Relaxed structures: P42/ncm AuBr(001) on I4/mmm Rb2HgO2(110)

7 cells of AuBr(001) on 3 of Rb2HgO2(110), with [110] along [1-10]; the film is strained by +3.3% and −2.3% in the plane and −0.1% along its normal. The learned potential PET-MAD placed the film on the substrate, for up to three pairs of terminations. DFT then relaxed up to 6 Å on each side of the interface, with the rest of the substrate held and the rest of the film rigid, and the same atoms of each slab alone.

The interface (42 Au, 42 Br, 21 Hg, 42 O and 42 Rb atoms), relaxed in r2SCAN+rVV10:
189
Lattice="5.7801 0 0 -2.8901 21.3939 0 0 0 50.4" pbc="T T F"
Hg 5.779 -0.002 6.843
Rb 2.886 2.426 6.778
Rb -0.002 4.703 6.782
Hg 2.889 7.129 6.843
Rb -0.004 9.557 6.778
Rb 2.889 11.834 6.782
Hg -0.001 14.261 6.843
Rb 2.886 16.689 6.778
Rb -0.002 18.965 6.782
O -0.006 1.966 6.854
O 2.888 5.162 6.855
O 2.884 9.097 6.854
O -0.002 12.293 6.855
O -0.006 16.229 6.854
O 2.888 19.425 6.855
Hg 2.888 0 9.649
O 2.881 1.969 9.64
O -0.001 5.163 9.646
Hg -0.002 7.131 9.649
O -0.009 9.1 9.64
O 2.889 12.294 9.646
Hg 2.888 14.263 9.649
O 2.881 16.232 9.64
O -0.001 19.425 9.646
Rb -0.004 2.396 9.713
Rb 2.888 4.737 9.713
Rb 2.886 9.527 9.713
Rb -0.002 11.868 9.713
Rb -0.003 16.659 9.713
Rb 2.888 19 9.713
Hg 0 0 12.59
O 0 1.984 12.59
Rb 2.89 2.386 12.59
Rb 0 4.745 12.59
O 2.89 5.147 12.59
Hg 2.89 7.131 12.59
O 2.89 9.115 12.59
Rb 0 9.518 12.59
Rb 2.89 11.876 12.59
O 0 12.279 12.59
Hg 0 14.263 12.59
O 0 16.247 12.59
Rb 2.89 16.649 12.59
Rb 0 19.007 12.59
O 2.89 19.41 12.59
Hg 2.89 0 15.48
O 2.89 1.984 15.48
Rb 0 2.386 15.48
Rb 2.89 4.745 15.48
O 0 5.147 15.48
Hg 0 7.131 15.48
O 0 9.115 15.48
Rb 2.89 9.518 15.48
Rb 0 11.876 15.48
O 2.89 12.279 15.48
Hg 2.89 14.263 15.48
O 2.89 16.247 15.48
Rb 0 16.649 15.48
Rb 2.89 19.007 15.48
O 0 19.41 15.48
Hg 0 0 18.37
O 0 1.984 18.37
Rb 2.89 2.386 18.37
Rb 0 4.745 18.37
O 2.89 5.147 18.37
Hg 2.89 7.131 18.37
O 2.89 9.115 18.37
Rb 0 9.518 18.37
Rb 2.89 11.876 18.37
O 0 12.279 18.37
Hg 0 14.263 18.37
O 0 16.247 18.37
Rb 2.89 16.649 18.37
Rb 0 19.007 18.37
O 2.89 19.41 18.37
Rb -0.027 2.398 21.245
Rb -0.012 11.869 21.247
Hg 2.921 -0.001 21.303
O 2.859 1.965 21.292
Rb 2.829 4.742 21.253
O -0.067 5.166 21.294
Hg -0.059 7.133 21.297
O -0.054 9.1 21.293
Rb 2.84 9.525 21.252
O 2.875 12.301 21.29
Hg 2.929 14.267 21.303
O 2.984 16.233 21.306
Rb 0.085 16.657 21.254
Rb 2.974 19.002 21.253
O 0.093 19.427 21.305
Hg 0.071 0.006 24.076
O -0.069 1.968 24.066
O 2.731 5.165 24.091
Hg 2.731 7.134 24.098
O 2.759 9.102 24.088
O -0.03 12.3 24.068
Hg 0.096 14.262 24.084
O 0.207 16.229 24.091
O 3.09 19.435 24.085
Rb 2.815 2.43 24.165
Rb -0.15 4.714 24.175
Rb -0.122 9.554 24.174
Rb 2.854 11.838 24.164
Rb 3.094 16.692 24.191
Rb 0.198 18.971 24.189
Br 4.43 1.113 27.136
Br 4.441 7.228 27.131
Br -1.415 13.36 27.142
Br 1.091 16.412 27.085
Br -1.78 19.432 27.087
Br 1.672 4.198 27.153
Br 1.605 10.272 27.178
Au 4.38 2.613 29.12
Au 1.487 2.657 29.097
Au 1.556 5.69 29.137
Au 4.452 5.717 29.111
Au 4.434 8.738 29.111
Au 1.542 8.755 29.14
Au 1.452 11.823 29.11
Au -1.435 11.853 29.121
Au -1.562 14.877 29.11
Au 1.341 14.954 29.105
Au 1.285 17.89 29.093
Au -1.606 17.963 29.102
Au -1.521 20.903 29.096
Au 1.355 20.991 29.103
Br 1.431 1.091 31.013
Br 4.374 4.175 31.045
Br 4.359 10.286 31.039
Br 1.414 13.381 31.029
Br 1.363 19.442 31.037
Br 1.482 7.223 31.079
Br -1.533 16.417 31.05
Br 4.324 1.12 33.331
Br 1.434 4.176 33.331
Br 4.324 7.232 33.331
Br 1.434 10.289 33.331
Br -1.456 13.345 33.331
Br 1.434 16.401 33.331
Br -1.456 19.457 33.331
Au -0.015 1.126 35.343
Au 2.877 1.13 35.337
Au -0.013 4.186 35.337
Au 2.875 4.182 35.343
Au -0.015 7.239 35.343
Au 2.877 7.243 35.337
Au -0.013 10.299 35.337
Au 2.875 10.295 35.343
Au -0.015 13.351 35.343
Au 2.877 13.355 35.337
Au -0.013 16.411 35.337
Au 2.875 16.407 35.343
Au -0.015 19.464 35.343
Au 2.877 19.468 35.337
Br 1.433 1.126 37.347
Br 4.323 4.182 37.347
Br 1.433 7.238 37.347
Br 4.323 10.295 37.347
Br 1.433 13.351 37.347
Br -1.457 16.407 37.347
Br 1.433 19.463 37.347
Br 4.319 1.121 39.661
Br 1.429 4.177 39.661
Br 4.319 7.233 39.661
Br 1.429 10.289 39.661
Br -1.461 13.346 39.661
Br 1.429 16.402 39.661
Br -1.461 19.458 39.661
Au 1.431 2.646 41.606
Au 4.32 2.655 41.602
Au 1.43 5.711 41.602
Au 4.321 5.702 41.606
Au 1.431 8.759 41.606
Au 4.32 8.767 41.602
Au -1.459 11.815 41.606
Au 1.43 11.823 41.602
Au -1.46 14.88 41.602
Au 1.431 14.871 41.606
Au -1.459 17.927 41.606
Au 1.43 17.936 41.602
Au -1.46 20.992 41.602
Au 1.431 20.984 41.606
Br 1.432 1.123 43.561
Br 4.322 4.179 43.561
Br 1.432 7.235 43.561
Br 4.322 10.292 43.561
Br 1.432 13.348 43.561
Br -1.458 16.404 43.561
Br 1.432 19.46 43.561

The strained slab of P42/ncm AuBr(001) alone (42 Au and 42 Br atoms), relaxed in r2SCAN+rVV10:
84
Lattice="5.7801 0 0 -2.8901 21.3939 0 0 0 30.24" pbc="T T F"
Br 4.319 1.125 6.909
Br 1.428 4.183 6.907
Br 4.317 7.238 6.904
Br 1.428 10.294 6.91
Br -1.46 13.355 6.91
Br 1.427 16.41 6.903
Br -1.464 19.462 6.903
Au 1.431 2.658 8.864
Au 4.32 2.651 8.861
Au 1.431 5.709 8.862
Au 4.322 5.716 8.862
Au 1.431 8.77 8.866
Au 4.322 8.761 8.859
Au -1.459 11.83 8.865
Au 1.43 11.823 8.861
Au -1.46 14.882 8.863
Au 1.431 14.889 8.863
Au -1.458 17.942 8.863
Au 1.432 17.933 8.86
Au -1.46 20.986 8.86
Au 1.431 20.994 8.865
Br 1.433 1.122 10.804
Br 4.324 4.183 10.804
Br 1.432 7.237 10.808
Br 4.323 10.293 10.804
Br 1.433 13.355 10.803
Br -1.46 16.411 10.808
Br 1.429 19.461 10.807
Br 4.327 1.13 13.107
Br 1.437 4.186 13.107
Br 4.327 7.243 13.107
Br 1.437 10.299 13.107
Br -1.453 13.355 13.107
Br 1.437 16.412 13.107
Br -1.453 19.468 13.107
Au -0.013 1.136 15.12
Au 2.88 1.14 15.113
Au -0.01 4.197 15.113
Au 2.877 4.193 15.12
Au -0.013 7.249 15.12
Au 2.88 7.253 15.113
Au -0.01 10.309 15.113
Au 2.877 10.305 15.12
Au -0.013 13.361 15.12
Au 2.88 13.365 15.113
Au -0.01 16.422 15.113
Au 2.877 16.418 15.12
Au -0.013 19.474 15.12
Au 2.88 19.478 15.113
Br 1.436 1.136 17.124
Br 4.326 4.192 17.124
Br 1.436 7.249 17.124
Br 4.326 10.305 17.124
Br 1.436 13.361 17.124
Br -1.454 16.418 17.124
Br 1.436 19.474 17.124
Br 4.321 1.131 19.438
Br 1.431 4.187 19.438
Br 4.321 7.243 19.438
Br 1.431 10.3 19.438
Br -1.459 13.356 19.438
Br 1.431 16.412 19.438
Br -1.459 19.468 19.438
Au 1.433 2.656 21.383
Au 4.323 2.665 21.378
Au 1.433 5.721 21.378
Au 4.324 5.713 21.383
Au 1.433 8.769 21.383
Au 4.323 8.777 21.378
Au -1.457 11.825 21.383
Au 1.433 11.834 21.378
Au -1.458 14.89 21.378
Au 1.433 14.882 21.383
Au -1.457 17.938 21.383
Au 1.433 17.946 21.378
Au -1.458 21.003 21.378
Au 1.433 20.994 21.383
Br 1.435 1.133 23.337
Br 4.325 4.189 23.337
Br 1.435 7.246 23.337
Br 4.325 10.302 23.337
Br 1.435 13.358 23.337
Br -1.456 16.414 23.337
Br 1.435 19.471 23.337
